Relaxed point defects in Y2ScN3 (P-3m1)

Each is one defect in a periodic cell, named by the atoms that it adds and removes. Nearby atoms may have rearranged, and its site needn't be the most stable one. Unless it was free, the lattice is the bulk crystal's, which may come from another functional.

One interstitial Co atom (CoN27Sc9Y18, charge +3, atomic moments summing to 1.8 μB), loosely relaxed in r2SCAN:
55
Lattice="5.0595 -2.9211 -8.2559 0 5.8422 -8.2559 5.0595 2.9211 8.2559" pbc="T T T"
N 5.094 2.948 -12.43
Y 5.001 1.025 -11.063
Y 3.384 3.897 -10.967
Y 6.748 3.907 -10.928
N 5.003 -0.937 -9.581
N 6.704 2.006 -9.578
N 3.382 1.959 -9.538
N 1.724 4.873 -9.512
N 5.076 4.858 -9.508
N 8.467 4.866 -9.499
Sc 6.148 0.364 -8.437
Sc 8.445 2.996 -8.264
Sc 3.489 5.647 -8.267
Sc 10.079 5.822 -8.262
Sc 1.695 2.933 -8.241
Sc 5.002 3.018 -8.244
Sc 6.772 5.847 -8.207
N 3.403 3.91 -6.976
N 6.783 3.873 -6.979
N 4.973 1.041 -6.941
Y 8.446 4.878 -5.578
Y 5.063 -0.946 -5.537
Y 3.374 1.964 -5.496
Y 6.738 1.958 -5.537
Y 1.713 4.856 -5.535
Y 5.108 4.865 -5.523
N 8.44 2.907 -4.173
N 3.419 0.021 -4.105
N 6.781 -0.002 -4.118
N 1.687 2.941 -4.126
N 5.079 2.899 -4.102
N 3.403 5.815 -4.068
N 6.777 5.843 -4.101
Y 5.095 0.97 -2.691
Y 8.44 0.992 -2.672
Y 6.765 3.911 -2.714
Y 1.682 0.981 -2.641
Y 3.381 3.92 -2.641
Y 5.115 6.802 -2.632
N 6.779 1.963 -1.252
N 5.089 4.862 -1.252
N 3.501 1.889 -1.174
Sc 5.305 2.94 -0.013
Sc 8.338 2.948 0.013
Co 2.879 2.258 0.523
N 1.804 1.006 1.222
N 3.413 3.811 1.225
N 5.164 0.934 1.334
N 8.487 0.979 1.275
N 6.763 3.89 1.279
N 5.081 6.823 1.274
Y 6.79 1.934 2.734
Y 5.1 4.879 2.721
Y 3.5 1.888 2.95
N 5.112 2.935 4.185

One interstitial Co atom (CoN27Sc9Y18, charge +1, atomic moments summing to 1.8 μB), loosely relaxed in r2SCAN:
55
Lattice="5.0595 -2.9211 -8.2559 0 5.8422 -8.2559 5.0595 2.9211 8.2559" pbc="T T T"
N 5.065 2.927 -12.412
Y 3.375 3.834 -11.069
Y 5.059 0.978 -10.973
Y 6.751 3.903 -10.944
N 1.654 4.802 -9.571
N 5.095 4.799 -9.581
N 5.057 -0.944 -9.514
N 3.366 1.943 -9.536
N 6.723 1.967 -9.51
N 8.428 4.906 -9.509
Sc 3.386 5.146 -8.434
Sc 5.119 2.822 -8.257
Sc 6.649 0.138 -8.243
Sc 8.437 2.938 -8.211
N 5.059 1.001 -6.981
N 6.737 3.928 -6.979
N 3.373 3.784 -6.913
Y 1.704 4.892 -5.565
Y 5.045 4.892 -5.564
Y 8.433 4.881 -5.592
Y 5.061 -0.948 -5.548
Y 3.373 1.936 -5.511
Y 6.742 1.988 -5.526
N 6.734 5.847 -4.154
N 3.37 0 -4.102
N 6.731 0.042 -4.084
N 5.049 2.95 -4.109
N 8.43 2.95 -4.11
N 1.69 2.951 -4.113
N 3.37 5.875 -4.126
Y 1.692 0.983 -2.656
Y 5.055 0.982 -2.657
Y 8.431 1.012 -2.651
Y 3.373 3.923 -2.703
Y 6.741 3.898 -2.716
Y 5.057 6.823 -2.686
N 6.743 1.977 -1.259
N 3.375 2.109 -1.295
N 5.071 4.896 -1.253
Sc 6.768 0.004 0.004
Sc 10.097 0.011 0.003
Sc 8.425 2.933 -0.01
Sc 5.137 3.048 0.015
Sc 6.682 5.745 0.001
Co 3.344 1.306 0.382
N 8.43 0.987 1.272
N 1.684 1.091 1.316
N 5.043 1.073 1.301
N 6.741 3.916 1.282
N 3.376 4.021 1.329
N 5.067 6.847 1.275
Y 6.736 1.971 2.703
Y 5.063 4.914 2.731
Y 3.369 2.047 2.838
N 5.073 2.963 4.175

One interstitial Co atom (CoN27Sc9Y18, charge -1), loosely relaxed in r2SCAN:
55
Lattice="5.0595 -2.9211 -8.2559 0 5.8422 -8.2559 5.0595 2.9211 8.2559" pbc="T T T"
N 5.07 2.917 -12.378
Y 5.045 0.984 -10.907
Y 3.367 3.893 -10.919
Y 6.729 3.898 -10.907
N 4.957 -0.891 -9.574
N 8.307 4.918 -9.576
N 3.369 1.924 -9.503
N 6.755 1.942 -9.502
N 1.849 4.773 -9.545
N 5.077 4.879 -9.501
Sc 6.764 0.004 -8.21
Sc 5.047 2.925 -8.186
Co 1.062 5.221 -7.864
N 5.051 0.968 -6.963
N 6.75 3.904 -6.962
N 3.467 3.841 -6.906
Y 5.054 -1.009 -5.556
Y 6.729 1.955 -5.562
Y 8.46 4.891 -5.56
Y 3.369 1.943 -5.501
Y 5.061 4.869 -5.502
Y 1.707 4.856 -5.439
N 3.374 0.003 -4.102
N 6.712 0.02 -4.125
N 1.693 2.895 -4.056
N 5.054 2.923 -4.093
N 8.397 2.938 -4.126
N 3.4 5.849 -4.054
N 6.74 5.839 -4.099
Y 8.35 1.021 -2.782
Y 5.027 0.978 -2.692
Y 6.728 3.917 -2.694
Y 1.66 0.966 -2.599
Y 3.364 3.898 -2.639
Y 5.051 6.837 -2.599
N 6.68 1.982 -1.259
N 3.361 1.96 -1.238
N 5.042 4.868 -1.236
Sc 9.508 0.352 -0.15
Sc 3.427 0.021 0.033
Sc 6.589 0.016 0.026
Sc 5.052 2.922 0.024
Sc 8.338 3.043 0.024
Sc 3.374 5.816 0.042
Sc 6.749 5.777 0.031
N 5.062 0.981 1.31
N 3.345 3.909 1.291
N 6.737 3.884 1.308
N 1.816 0.973 1.364
N 8.293 1.055 1.355
N 5.131 6.702 1.369
Y 3.361 1.935 2.73
Y 5.067 4.88 2.731
Y 6.714 1.966 2.77
N 5.039 2.93 4.203

One interstitial Co atom (CoN27Sc9Y18, atomic moments summing to 0.9 μB), loosely relaxed in r2SCAN:
55
Lattice="5.0595 -2.9211 -8.2559 0 5.8422 -8.2559 5.0595 2.9211 8.2559" pbc="T T T"
N 5.065 2.927 -12.395
Y 3.378 3.836 -11.054
Y 5.06 0.984 -10.978
Y 6.757 3.912 -10.943
N 1.654 4.799 -9.567
N 5.102 4.789 -9.58
N 5.049 -0.946 -9.512
N 3.366 1.926 -9.523
N 6.718 1.977 -9.513
N 8.434 4.904 -9.516
Sc 3.393 5.161 -8.409
Sc 5.117 2.825 -8.25
Sc 6.651 0.132 -8.242
Sc 8.436 2.934 -8.211
N 5.054 1.006 -6.973
N 6.746 3.928 -6.972
N 3.377 3.774 -6.908
Y 5.062 -0.95 -5.554
Y 1.708 4.91 -5.579
Y 5.045 4.905 -5.567
Y 8.436 4.886 -5.575
Y 3.373 1.937 -5.513
Y 6.743 1.979 -5.52
N 3.37 0.004 -4.082
N 6.726 0.041 -4.088
N 8.43 2.944 -4.109
N 1.684 2.957 -4.114
N 5.057 2.953 -4.116
N 6.738 5.846 -4.142
N 3.372 5.871 -4.13
Y 1.698 0.99 -2.654
Y 8.431 0.993 -2.669
Y 3.373 3.929 -2.702
Y 6.74 3.901 -2.713
Y 5.058 6.83 -2.681
Y 5.043 0.982 -2.645
N 6.749 1.973 -1.262
N 3.382 2.144 -1.33
N 5.078 4.908 -1.258
Sc 6.763 0.013 0.007
Sc 10.1 0.023 0.007
Sc 8.424 2.931 -0.007
Sc 5.122 3.006 0.012
Sc 6.682 5.74 0.002
Co 3.313 1.3 0.308
N 8.43 0.977 1.271
N 1.64 1.107 1.342
N 5.094 1.087 1.32
N 6.744 3.919 1.287
N 3.373 4.024 1.329
N 5.063 6.844 1.285
Y 6.729 1.967 2.696
Y 5.063 4.902 2.733
Y 3.369 2.001 2.782
N 5.08 2.963 4.175

One interstitial Co atom (CoN27Sc9Y18, charge +2, atomic moments summing to 2.7 μB), loosely relaxed in r2SCAN:
55
Lattice="5.0595 -2.9211 -8.2559 0 5.8422 -8.2559 5.0595 2.9211 8.2559" pbc="T T T"
N 5.084 2.942 -12.415
Y 5.006 1.022 -11.063
Y 3.384 3.9 -10.972
Y 6.753 3.907 -10.922
N 4.998 -0.94 -9.576
N 6.7 2.007 -9.572
N 3.375 1.962 -9.538
N 1.719 4.868 -9.514
N 5.073 4.853 -9.51
N 8.473 4.863 -9.502
Sc 6.157 0.352 -8.441
Sc 1.7 2.929 -8.253
Sc 3.466 5.667 -8.269
Sc 5.005 3.021 -8.247
Sc 8.457 2.977 -8.246
Sc 6.769 5.847 -8.208
Sc 10.105 5.824 -8.245
N 3.402 3.904 -6.979
N 6.782 3.881 -6.977
N 4.975 1.039 -6.942
Y 8.448 4.878 -5.578
Y 5.084 -0.956 -5.548
Y 6.754 1.946 -5.545
Y 3.374 1.964 -5.501
Y 1.717 4.87 -5.54
Y 5.099 4.866 -5.522
N 8.441 2.918 -4.159
N 3.41 0.013 -4.113
N 6.786 -0.005 -4.114
N 1.686 2.94 -4.121
N 5.082 2.908 -4.11
N 3.406 5.815 -4.065
N 6.777 5.842 -4.111
Y 5.088 0.972 -2.696
Y 8.44 0.986 -2.669
Y 6.762 3.91 -2.718
Y 1.698 0.987 -2.643
Y 3.382 3.903 -2.64
Y 5.11 6.804 -2.638
N 6.782 1.967 -1.255
N 5.092 4.867 -1.255
N 3.498 1.891 -1.242
Sc 5.279 2.946 -0.016
Sc 8.333 2.943 0.01
Co 2.889 2.274 0.526
N 5.162 0.934 1.323
N 1.789 0.969 1.28
N 8.478 0.977 1.277
N 3.442 3.856 1.286
N 6.767 3.892 1.277
N 5.08 6.824 1.274
Y 6.783 1.939 2.733
Y 5.091 4.87 2.719
Y 3.477 1.898 2.931
N 5.113 2.931 4.189
